Relaxed structures from a DFT study of cyclo[CCH2CH2CHCHCHCH2CH] adsorbed on Rh(211)

They can include metastable forms and reference structures, such as a clean host or a free molecule. Learned potentials proposed many of the starting structures, and made any amorphous part.

A slab (C8H10Rh72), relaxed in rev-vdW-DF2 with the first 36 atoms held:
90
Lattice="10.4379 0 0 -2.0876 10.227 0 0 0 25" pbc="T T F"
Rh 9.394 0.852 6
Rh 7.307 2.557 6
Rh 5.219 4.261 6
Rh 3.131 5.966 6
Rh 1.044 7.67 6
Rh -1.044 9.375 6
Rh 3.479 0 6.778
Rh 1.392 1.704 6.778
Rh -0.696 3.409 6.778
Rh 7.654 5.114 6.778
Rh 5.567 6.818 6.778
Rh 3.479 8.523 6.778
Rh 5.915 0.852 7.556
Rh 3.827 2.557 7.556
Rh 1.74 4.261 7.556
Rh -0.348 5.966 7.556
Rh 8.002 7.67 7.556
Rh 5.915 9.375 7.556
Rh 0 0 8.334
Rh 8.35 1.704 8.334
Rh 6.263 3.409 8.334
Rh 4.175 5.114 8.334
Rh 2.088 6.818 8.334
Rh 0 8.523 8.334
Rh 2.436 0.852 9.112
Rh 0.348 2.557 9.112
Rh 8.698 4.261 9.112
Rh 6.611 5.966 9.112
Rh 4.523 7.67 9.112
Rh 2.436 9.375 9.112
Rh 6.959 0 9.89
Rh 4.871 1.704 9.89
Rh 2.783 3.409 9.89
Rh 0.696 5.114 9.89
Rh -1.392 6.818 9.89
Rh 6.959 8.523 9.89
Rh 9.386 0.842 10.662
Rh 7.297 2.547 10.658
Rh 5.208 4.25 10.657
Rh 3.124 5.957 10.659
Rh 1.036 7.661 10.659
Rh -1.051 9.357 10.666
Rh 1.382 1.684 11.394
Rh 9.731 3.402 11.385
Rh 7.629 5.099 11.402
Rh 5.548 6.798 11.407
Rh 3.462 8.506 11.417
Rh 1.376 10.203 11.407
Rh 5.925 0.838 12.192
Rh 3.837 2.548 12.182
Rh 1.739 4.262 12.175
Rh -0.357 5.975 12.182
Rh 7.981 7.687 12.208
Rh 5.911 9.375 12.192
Rh 0.008 0.013 13.032
Rh 8.363 1.714 13.021
Rh 6.27 3.397 13.036
Rh 4.174 5.108 13.034
Rh 2.074 6.805 13.026
Rh 0.006 8.523 13.046
Rh 2.428 0.848 13.694
Rh 0.339 2.554 13.693
Rh 8.696 4.247 13.695
Rh 6.607 5.95 13.695
Rh 4.501 7.621 13.757
Rh 2.426 9.35 13.819
Rh 4.803 1.723 14.426
Rh 2.735 3.381 14.415
Rh 0.658 5.067 14.419
Rh 9.026 6.759 14.418
Rh 6.936 8.48 14.478
Rh 4.824 10.201 14.487
C 3.38 9.165 15.606
C 3.914 7.8 15.767
H 3.111 7.048 15.894
H 7.881 1.471 16.398
C 6.479 9.68 16.392
H 7.499 10.091 16.396
C 7.499 0.443 16.463
H 4.482 0.67 16.459
C 6.367 8.264 16.544
H 5.289 6.433 16.664
C 5.066 7.51 16.74
C 2.983 10.01 16.797
H 7.239 7.763 16.983
C 6.364 0.267 17.482
H 2.32 9.45 17.484
H 4.698 7.665 17.779
H 6.179 1.227 17.987
H 4.584 9.781 18.263

A slab (C8H10Rh72), relaxed in rev-vdW-DF2 with the first 36 atoms held:
90
Lattice="10.4379 0 0 -2.0876 10.227 0 0 0 25" pbc="T T F"
Rh 9.394 0.852 6
Rh 7.307 2.557 6
Rh 5.219 4.261 6
Rh 3.131 5.966 6
Rh 1.044 7.67 6
Rh -1.044 9.375 6
Rh 3.479 0 6.778
Rh 1.392 1.704 6.778
Rh -0.696 3.409 6.778
Rh 7.654 5.114 6.778
Rh 5.567 6.818 6.778
Rh 3.479 8.523 6.778
Rh 5.915 0.852 7.556
Rh 3.827 2.557 7.556
Rh 1.74 4.261 7.556
Rh -0.348 5.966 7.556
Rh 8.002 7.67 7.556
Rh 5.915 9.375 7.556
Rh 0 0 8.334
Rh 8.35 1.704 8.334
Rh 6.263 3.409 8.334
Rh 4.175 5.114 8.334
Rh 2.088 6.818 8.334
Rh 0 8.523 8.334
Rh 2.436 0.852 9.112
Rh 0.348 2.557 9.112
Rh 8.698 4.261 9.112
Rh 6.611 5.966 9.112
Rh 4.523 7.67 9.112
Rh 2.436 9.375 9.112
Rh 6.959 0 9.89
Rh 4.871 1.704 9.89
Rh 2.783 3.409 9.89
Rh 0.696 5.114 9.89
Rh -1.392 6.818 9.89
Rh 6.959 8.523 9.89
Rh 9.387 0.835 10.666
Rh 7.299 2.547 10.662
Rh 5.21 4.252 10.658
Rh 3.12 5.955 10.657
Rh 1.037 7.662 10.659
Rh -1.052 9.366 10.659
Rh 1.376 1.68 11.408
Rh 9.733 3.388 11.394
Rh 7.644 5.107 11.385
Rh 5.542 6.804 11.402
Rh 3.461 8.503 11.407
Rh 1.374 10.211 11.418
Rh 5.911 0.852 12.192
Rh 3.838 2.543 12.192
Rh 1.75 4.252 12.182
Rh -0.347 5.967 12.175
Rh 7.994 7.68 12.182
Rh 5.894 9.392 12.208
Rh 0.007 0.001 13.046
Rh 8.359 1.718 13.031
Rh 6.276 3.419 13.021
Rh 4.183 5.102 13.036
Rh 2.087 6.812 13.034
Rh -0.013 8.509 13.027
Rh 0.341 2.552 13.695
Rh 8.69 4.259 13.692
Rh 6.609 5.951 13.695
Rh 4.52 7.654 13.695
Rh 2.428 0.829 13.821
Rh 2.415 9.325 13.757
Rh 2.717 3.428 14.426
Rh 0.648 5.086 14.415
Rh 9.009 6.772 14.419
Rh 6.939 8.463 14.417
Rh 4.827 1.679 14.485
Rh 4.849 10.185 14.478
C 3.385 0.645 15.607
C 1.829 9.506 15.768
H 1.025 8.755 15.895
C 6.49 1.152 16.392
H 7.511 1.56 16.398
H 5.808 3.171 16.391
C 5.424 2.144 16.46
H 2.407 2.38 16.463
C 4.284 9.964 16.544
H 3.201 8.136 16.665
C 2.981 9.214 16.741
C 2.993 1.492 16.799
H 5.155 9.459 16.98
H 2.331 0.934 17.488
C 4.29 1.973 17.481
H 2.614 9.37 17.78
H 4.108 2.935 17.985
H 4.597 1.261 18.263

A slab (C8H10Rh72), relaxed in rev-vdW-DF2 with the first 36 atoms held:
90
Lattice="10.4379 0 0 -2.0876 10.227 0 0 0 25" pbc="T T F"
Rh 9.394 0.852 6
Rh 7.307 2.557 6
Rh 5.219 4.261 6
Rh 3.131 5.966 6
Rh 1.044 7.67 6
Rh -1.044 9.375 6
Rh 3.479 0 6.778
Rh 1.392 1.704 6.778
Rh -0.696 3.409 6.778
Rh 7.654 5.114 6.778
Rh 5.567 6.818 6.778
Rh 3.479 8.523 6.778
Rh 5.915 0.852 7.556
Rh 3.827 2.557 7.556
Rh 1.74 4.261 7.556
Rh -0.348 5.966 7.556
Rh 8.002 7.67 7.556
Rh 5.915 9.375 7.556
Rh 0 0 8.334
Rh 8.35 1.704 8.334
Rh 6.263 3.409 8.334
Rh 4.175 5.114 8.334
Rh 2.088 6.818 8.334
Rh 0 8.523 8.334
Rh 2.436 0.852 9.112
Rh 0.348 2.557 9.112
Rh 8.698 4.261 9.112
Rh 6.611 5.966 9.112
Rh 4.523 7.67 9.112
Rh 2.436 9.375 9.112
Rh 6.959 0 9.89
Rh 4.871 1.704 9.89
Rh 2.783 3.409 9.89
Rh 0.696 5.114 9.89
Rh -1.392 6.818 9.89
Rh 6.959 8.523 9.89
Rh 9.386 0.833 10.648
Rh 3.121 5.949 10.649
Rh -1.049 9.358 10.644
Rh 7.291 2.54 10.665
Rh 5.213 4.244 10.663
Rh 1.035 7.656 10.651
Rh 1.38 1.682 11.392
Rh 9.715 3.379 11.397
Rh 7.625 5.08 11.402
Rh 5.549 6.805 11.396
Rh 3.457 8.5 11.402
Rh 1.378 10.206 11.399
Rh 5.894 0.857 12.192
Rh 3.861 2.556 12.204
Rh 1.75 4.254 12.176
Rh -0.363 5.946 12.185
Rh 7.997 7.678 12.176
Rh 5.89 9.392 12.203
Rh 0.009 0.001 13.016
Rh 4.194 5.101 13.026
Rh 2.095 6.802 13.026
Rh -0.002 8.514 13.027
Rh 8.397 1.698 13.093
Rh 6.279 3.396 13.246
Rh 2.406 0.825 13.688
Rh 0.379 2.565 13.69
Rh 8.722 4.326 13.749
Rh 6.585 6.004 13.699
Rh 4.512 7.65 13.696
Rh 2.406 9.319 13.686
Rh 2.738 3.376 14.409
Rh 0.694 5.096 14.421
Rh 9.023 6.835 14.419
Rh 6.933 8.482 14.415
Rh 6.916 0.018 14.5
Rh 4.737 1.61 14.485
C 7.919 1.766 15.052
C 7.185 3.049 15.144
H 8.009 3.873 15.381
H 9.581 0.692 15.908
C 8.793 1.391 16.233
H 5.784 4.275 16.245
C 6.248 3.282 16.351
C 5.377 0.827 16.545
C 5.158 2.239 16.46
C 6.633 0.086 16.613
H 9.295 2.283 16.658
H 4.482 0.234 16.768
H 4.226 2.599 16.914
H 4.375 9.263 16.884
C 7.875 0.692 17.274
H 6.86 3.315 17.276
H 6.354 10.114 17.767
H 7.574 1.397 18.066

A slab (C8H10Rh72), relaxed in rev-vdW-DF2 with the first 36 atoms held:
90
Lattice="10.4379 0 0 -2.0876 10.227 0 0 0 25" pbc="T T F"
Rh 9.394 0.852 6
Rh 7.307 2.557 6
Rh 5.219 4.261 6
Rh 3.131 5.966 6
Rh 1.044 7.67 6
Rh -1.044 9.375 6
Rh 3.479 0 6.778
Rh 1.392 1.704 6.778
Rh -0.696 3.409 6.778
Rh 7.654 5.114 6.778
Rh 5.567 6.818 6.778
Rh 3.479 8.523 6.778
Rh 5.915 0.852 7.556
Rh 3.827 2.557 7.556
Rh 1.74 4.261 7.556
Rh -0.348 5.966 7.556
Rh 8.002 7.67 7.556
Rh 5.915 9.375 7.556
Rh 0 0 8.334
Rh 8.35 1.704 8.334
Rh 6.263 3.409 8.334
Rh 4.175 5.114 8.334
Rh 2.088 6.818 8.334
Rh 0 8.523 8.334
Rh 2.436 0.852 9.112
Rh 0.348 2.557 9.112
Rh 8.698 4.261 9.112
Rh 6.611 5.966 9.112
Rh 4.523 7.67 9.112
Rh 2.436 9.375 9.112
Rh 6.959 0 9.89
Rh 4.871 1.704 9.89
Rh 2.783 3.409 9.89
Rh 0.696 5.114 9.89
Rh -1.392 6.818 9.89
Rh 6.959 8.523 9.89
Rh 9.393 0.848 10.649
Rh 7.298 2.543 10.646
Rh 1.03 7.658 10.648
Rh -1.05 9.372 10.644
Rh 5.205 4.252 10.666
Rh 3.126 5.951 10.656
Rh 1.377 1.686 11.398
Rh 9.725 3.387 11.403
Rh 7.633 5.096 11.412
Rh 5.552 6.787 11.414
Rh 3.468 8.494 11.396
Rh 1.373 10.204 11.398
Rh 5.913 0.85 12.17
Rh 3.813 2.566 12.209
Rh 1.761 4.264 12.191
Rh -0.33 5.951 12.199
Rh 7.996 7.666 12.172
Rh 5.912 9.361 12.168
Rh 8.354 1.697 13.045
Rh 6.278 3.383 12.982
Rh 2.076 6.832 12.979
Rh -0.012 8.515 13.039
Rh 8.342 10.213 13.037
Rh 4.167 5.071 13.208
Rh 2.408 0.808 13.694
Rh 0.319 2.534 13.691
Rh 8.698 4.26 13.704
Rh 2.425 9.358 13.684
Rh 6.565 5.952 13.822
Rh 4.484 7.686 13.757
Rh 4.841 1.613 14.413
Rh 8.995 6.778 14.411
Rh 6.941 8.514 14.418
Rh 4.844 10.206 14.413
Rh 2.731 3.266 14.502
Rh 0.745 5.136 14.453
C 4.958 5.443 15.078
H 5.764 3.484 15.568
C 4.299 6.668 15.581
C 5.397 4.399 16.085
H 2.515 7.744 16.068
C 1.776 5.765 16.219
H 5.012 7.247 16.207
C 2.933 6.749 16.305
C 1.841 4.339 16.43
C 3.003 3.485 16.576
H 6.274 4.803 16.631
H 0.896 3.876 16.74
H 0.89 6.22 16.693
H 2.738 2.497 16.974
C 4.327 4.004 17.118
H 3.172 6.811 17.391
H 4.769 3.214 17.746
H 4.138 4.861 17.786

A slab (C8H10Rh72), relaxed in rev-vdW-DF2 with the first 36 atoms held:
90
Lattice="10.4379 0 0 -2.0876 10.227 0 0 0 25" pbc="T T F"
Rh 9.394 0.852 6
Rh 7.307 2.557 6
Rh 5.219 4.261 6
Rh 3.131 5.966 6
Rh 1.044 7.67 6
Rh -1.044 9.375 6
Rh 3.479 0 6.778
Rh 1.392 1.704 6.778
Rh -0.696 3.409 6.778
Rh 7.654 5.114 6.778
Rh 5.567 6.818 6.778
Rh 3.479 8.523 6.778
Rh 5.915 0.852 7.556
Rh 3.827 2.557 7.556
Rh 1.74 4.261 7.556
Rh -0.348 5.966 7.556
Rh 8.002 7.67 7.556
Rh 5.915 9.375 7.556
Rh 0 0 8.334
Rh 8.35 1.704 8.334
Rh 6.263 3.409 8.334
Rh 4.175 5.114 8.334
Rh 2.088 6.818 8.334
Rh 0 8.523 8.334
Rh 2.436 0.852 9.112
Rh 0.348 2.557 9.112
Rh 8.698 4.261 9.112
Rh 6.611 5.966 9.112
Rh 4.523 7.67 9.112
Rh 2.436 9.375 9.112
Rh 6.959 0 9.89
Rh 4.871 1.704 9.89
Rh 2.783 3.409 9.89
Rh 0.696 5.114 9.89
Rh -1.392 6.818 9.89
Rh 6.959 8.523 9.89
Rh 9.384 0.845 10.66
Rh 7.303 2.546 10.662
Rh 5.211 4.247 10.656
Rh 3.119 5.954 10.659
Rh 1.033 7.655 10.662
Rh -1.054 9.366 10.659
Rh 1.363 1.689 11.412
Rh 9.731 3.385 11.436
Rh 7.644 5.092 11.402
Rh 5.553 6.793 11.395
Rh 3.462 8.499 11.399
Rh 1.375 10.214 11.391
Rh 5.912 0.853 12.177
Rh 3.812 2.567 12.18
Rh 1.722 4.268 12.195
Rh -0.33 5.949 12.219
Rh 8.004 7.661 12.159
Rh 5.915 9.372 12.177
Rh 8.348 1.696 13.043
Rh 6.256 3.412 13.035
Rh 4.168 5.121 13.019
Rh 0.009 8.519 13.022
Rh 8.348 10.221 13.041
Rh 2.084 6.816 13.051
Rh 2.441 0.816 13.678
Rh 8.654 4.224 13.743
Rh 6.59 5.966 13.681
Rh 4.521 7.666 13.7
Rh 2.438 9.362 13.7
Rh 0.337 2.528 13.815
Rh 4.854 1.648 14.407
Rh 2.817 3.326 14.428
Rh 6.926 8.483 14.414
Rh 4.839 10.184 14.418
Rh 8.993 6.832 14.461
Rh 0.71 5.139 14.649
C 8.698 4.246 15.837
C -0.98 5.505 15.851
C 0.281 2.642 15.976
C 1.395 3.59 16.139
H 0.569 1.608 16.221
H 8.657 2.129 16.188
H 2.43 3.053 16.215
H 7.655 4.376 16.183
C 9.312 2.981 16.436
C 1.448 4.921 16.686
H 2.464 5.331 16.724
H -0.322 7.263 16.944
C -0.648 6.229 17.146
H 9.29 3.065 17.547
C 0.516 5.445 17.772
H 8.906 6.27 17.806
H 0.128 4.601 18.363
H 1.087 6.084 18.462
